Relaxed structures: R-3m HgIn(10-14) on P4/mmm NbRu(101)

5 cells of HgIn(10-14) on 8 of NbRu(101), with [20-2-1] along [010]; the film is strained by +0.4% and −0.6% in the plane and +0.5% along its normal. The learned potential PET-MAD placed the film on the substrate, for up to three pairs of terminations. DFT then relaxed up to 6 Å on each side of the interface, with the rest of the substrate held and the rest of the film rigid, and the same atoms of each slab alone.

The interface (30 Hg, 30 In, 48 Nb and 48 Ru atoms), relaxed in r2SCAN+rVV10:
156
Lattice="6.0773 0 0 0 18.2361 0 0 0 38.4" pbc="T T F"
Nb 0.001 3.106 6.595
Nb 3.039 3.106 6.595
Nb 0.001 7.665 6.595
Nb 3.039 7.665 6.595
Nb 0.001 12.224 6.595
Nb 3.039 12.224 6.595
Nb 0.001 16.783 6.595
Nb 3.039 16.783 6.595
Ru 1.526 0.832 6.828
Ru 4.564 0.832 6.828
Ru 1.526 5.391 6.828
Ru 4.564 5.391 6.828
Ru 1.526 9.95 6.828
Ru 4.564 9.95 6.828
Ru 1.526 14.509 6.828
Ru 4.564 14.509 6.828
Ru 1.518 3.11 8.811
Ru 4.557 3.11 8.811
Ru 1.518 7.669 8.811
Ru 4.557 7.669 8.811
Ru 1.518 12.228 8.811
Ru 4.557 12.228 8.811
Ru 1.518 16.787 8.811
Ru 4.557 16.787 8.811
Nb 0.002 0.823 8.899
Nb 3.041 0.823 8.899
Nb 0.002 5.382 8.899
Nb 3.041 5.382 8.899
Nb 0.002 9.941 8.899
Nb 3.041 9.941 8.899
Nb 0.002 14.5 8.899
Nb 3.041 14.5 8.899
Ru 1.519 0.763 11.143
Ru 4.558 0.763 11.143
Nb 0 3.042 11.143
Nb 3.039 3.042 11.143
Ru 1.519 5.322 11.143
Ru 4.558 5.322 11.143
Nb 0 7.601 11.143
Nb 3.039 7.601 11.143
Ru 1.519 9.881 11.143
Ru 4.558 9.881 11.143
Nb 0 12.16 11.143
Nb 3.039 12.16 11.143
Ru 1.519 14.44 11.143
Ru 4.558 14.44 11.143
Nb 0 16.719 11.143
Nb 3.039 16.719 11.143
Nb 0.006 0.203 13.303
Nb 3.046 0.2 13.302
Nb 0.004 4.729 13.3
Nb 3.043 4.727 13.299
Nb 0 9.301 13.291
Nb 3.038 9.3 13.291
Nb 0.004 13.869 13.294
Nb 3.043 13.867 13.292
Ru 1.522 7.008 13.527
Ru 4.558 7.006 13.529
Ru 1.52 11.566 13.523
Ru 4.559 11.569 13.522
Ru 1.525 16.134 13.53
Ru 4.565 16.137 13.526
Ru 1.526 2.452 13.571
Ru 4.566 2.453 13.566
Nb 0.002 6.965 15.622
Nb 3.04 6.964 15.619
Nb 0.001 11.539 15.618
Nb 3.04 11.546 15.615
Nb 0.013 16.091 15.637
Nb 3.048 16.086 15.634
Ru 1.53 0.142 15.678
Ru 4.569 0.144 15.682
Nb 0.013 2.418 15.695
Nb 3.049 2.42 15.693
Ru 1.529 4.707 15.707
Ru 4.561 4.699 15.71
Ru 1.52 9.254 15.698
Ru 4.556 9.255 15.697
Ru 1.528 13.8 15.688
Ru 4.562 13.807 15.688
Ru 1.508 7.013 17.738
Ru 4.561 7.009 17.737
Ru 1.508 11.536 17.729
Ru 4.562 11.545 17.731
Ru 1.539 16.167 17.715
Ru 4.571 16.167 17.729
Ru 1.54 2.361 17.779
Ru 4.574 2.358 17.809
Nb 3.043 9.275 17.944
Nb 0.026 0.111 17.98
Nb 3.056 0.112 17.967
Nb 0.032 4.696 17.997
Nb 3.06 4.726 17.999
Nb 0.005 9.273 17.979
Nb 3.06 13.818 18.003
Nb 0.031 13.851 17.989
In 6.039 7.028 20.119
In 6.036 11.564 20.114
Hg 2.995 7.28 20.177
Hg 2.992 11.338 20.168
Hg 1.604 14.958 20.334
In 4.639 15.06 20.35
Hg 1.603 3.727 20.367
In 4.635 3.7 20.394
Hg 1.559 0.389 20.453
In 4.593 0.423 20.492
Hg 0.212 9.335 22.076
In 3.266 9.332 22.288
In 2.897 5.651 22.548
In 2.941 13.052 22.498
Hg 5.971 13.098 22.521
In 2.848 16.636 22.545
Hg 5.904 16.642 22.483
Hg 5.917 2.128 22.588
Hg 5.934 5.632 22.594
In 2.86 2.128 22.653
In 0.876 7.676 24.598
In 0.88 11.093 24.591
Hg 3.911 7.587 24.687
Hg 3.917 11.142 24.674
In 0.349 0.208 24.795
Hg 3.388 0.219 24.866
In 0.23 3.906 24.93
Hg 3.267 3.914 24.949
In 0.266 14.807 24.883
Hg 3.301 14.823 24.892
Hg 1.368 2.068 27.046
In 4.407 2.068 27.046
Hg 1.368 5.715 27.046
In 4.407 5.715 27.046
Hg 1.368 9.362 27.046
In 4.407 9.362 27.046
Hg 1.368 13.009 27.046
In 4.407 13.009 27.046
Hg 1.368 16.657 27.046
In 4.407 16.657 27.046
In 2.229 0.247 29.285
In 2.229 3.894 29.285
In 2.229 7.541 29.285
In 2.229 11.189 29.285
In 2.229 14.836 29.285
Hg 5.202 0.241 29.384
Hg 5.202 3.888 29.384
Hg 5.202 7.536 29.384
Hg 5.202 11.183 29.384
Hg 5.202 14.83 29.384
In 0.652 2.067 31.484
In 0.652 5.714 31.484
In 0.652 9.361 31.484
In 0.652 13.009 31.484
In 0.652 16.656 31.484
Hg 3.686 2.082 31.874
Hg 3.686 5.729 31.874
Hg 3.686 9.376 31.874
Hg 3.686 13.023 31.874
Hg 3.686 16.67 31.874

The strained slab of R-3m HgIn(10-14) alone (30 Hg and 30 In atoms), relaxed in r2SCAN+rVV10:
60
Lattice="6.0773 0 0 0 18.2361 0 0 0 25.6" pbc="T T F"
Hg 0.319 7.541 6.775
Hg 0.795 4.204 6.945
Hg 0.81 10.896 6.935
Hg 1.138 0.023 7.006
In 3.851 4.494 7.02
In 3.303 7.538 6.95
In 3.866 10.586 7.007
Hg 1.089 15.001 6.981
In 4.145 15.053 7.147
In 4.197 18.212 7.157
Hg 0.535 2.093 9.22
In 3.569 2.224 9.158
In 3.485 12.831 9.172
Hg 0.449 12.976 9.234
Hg 5.618 5.811 9.422
Hg 5.648 9.274 9.415
Hg 5.728 16.636 9.494
In 2.566 5.795 9.595
In 2.595 9.282 9.59
In 2.663 16.642 9.615
Hg 3.786 0.333 11.608
Hg 3.873 3.881 11.634
Hg 3.875 11.181 11.643
Hg 3.763 14.723 11.619
In 0.729 0.275 11.716
In 0.818 3.882 11.678
In 0.822 11.181 11.679
In 0.707 14.789 11.727
In 0.544 7.533 11.785
Hg 3.612 7.533 11.794
Hg 1.381 2.06 13.994
In 4.419 2.06 13.994
Hg 1.381 5.707 13.994
In 4.419 5.707 13.994
Hg 1.381 9.355 13.994
In 4.419 9.355 13.994
Hg 1.381 13.002 13.994
In 4.419 13.002 13.994
Hg 1.381 16.649 13.994
In 4.419 16.649 13.994
In 2.241 0.239 16.233
In 2.241 3.887 16.233
In 2.241 7.534 16.233
In 2.241 11.181 16.233
In 2.241 14.828 16.233
Hg 5.215 0.234 16.332
Hg 5.215 3.881 16.332
Hg 5.215 7.528 16.332
Hg 5.215 11.175 16.332
Hg 5.215 14.823 16.332
In 0.664 2.06 18.432
In 0.664 5.707 18.432
In 0.664 9.354 18.432
In 0.664 13.001 18.432
In 0.664 16.648 18.432
Hg 3.698 2.074 18.823
Hg 3.698 5.721 18.823
Hg 3.698 9.368 18.823
Hg 3.698 13.016 18.823
Hg 3.698 16.663 18.823
